Relaxed point defects in N9Sc6Zr2K (P-3m1)

Each is one defect in a periodic cell, named by the atoms that it adds and removes. Nearby atoms may have rearranged, and its site needn't be the most stable one. Unless it was free, the lattice is the bulk crystal's, which may come from another functional.

One interstitial He atom (HeK3N27Sc18Zr6), relaxed in r2SCAN with the lattice free:
55
Lattice="-4.8391 -2.7939 0 4.8391 -2.7939 0 0 0 24.6914" pbc="T T T"
Sc 0 -3.725 1.282
Sc -1.613 -0.931 1.282
Sc 1.613 -0.931 1.282
N -3.226 -1.863 2.567
N 0 -1.863 2.567
N 3.226 -1.863 2.567
Sc -1.613 -2.794 3.864
Sc 1.613 -2.794 3.864
Sc 0 0 3.864
N 0 -3.725 5.148
N -1.613 -0.931 5.148
N 1.613 -0.931 5.148
Sc -1.612 -4.656 6.446
Sc 1.612 -4.656 6.446
Sc 0 -1.863 6.446
N 0 -5.585 7.718
N -1.611 -2.795 7.718
N 1.611 -2.795 7.718
Zr 0 -3.725 9.18
Zr -1.613 -0.931 9.171
Zr 1.613 -0.931 9.171
N -3.22 -1.866 10.169
N 0 -1.856 10.169
N 3.22 -1.866 10.169
He 0 -3.725 11.852
K -1.802 -2.685 12.368
K 1.802 -2.685 12.368
K 0 -0.218 12.368
N 0 -3.725 14.484
N -1.613 -0.931 14.503
N 1.613 -0.931 14.503
Zr -1.607 -4.653 15.499
Zr 1.607 -4.653 15.499
Zr 0 -1.869 15.499
N 0 -5.586 16.945
N -1.612 -2.795 16.945
N 1.612 -2.795 16.945
Sc 0 -3.725 18.229
Sc -1.613 -0.931 18.227
Sc 1.613 -0.931 18.227
N -3.226 -1.863 19.515
N 0 -1.862 19.515
N 3.226 -1.863 19.515
Sc -1.613 -2.794 20.81
Sc 1.613 -2.794 20.81
Sc 0 0 20.81
N 0 -3.725 22.096
N -1.613 -0.931 22.096
N 1.613 -0.931 22.096
Sc -3.226 -1.863 23.392
Sc 0 -1.863 23.392
Sc 3.226 -1.863 23.392
N -1.613 -2.794 24.677
N 1.613 -2.794 24.677
N 0 0 24.677
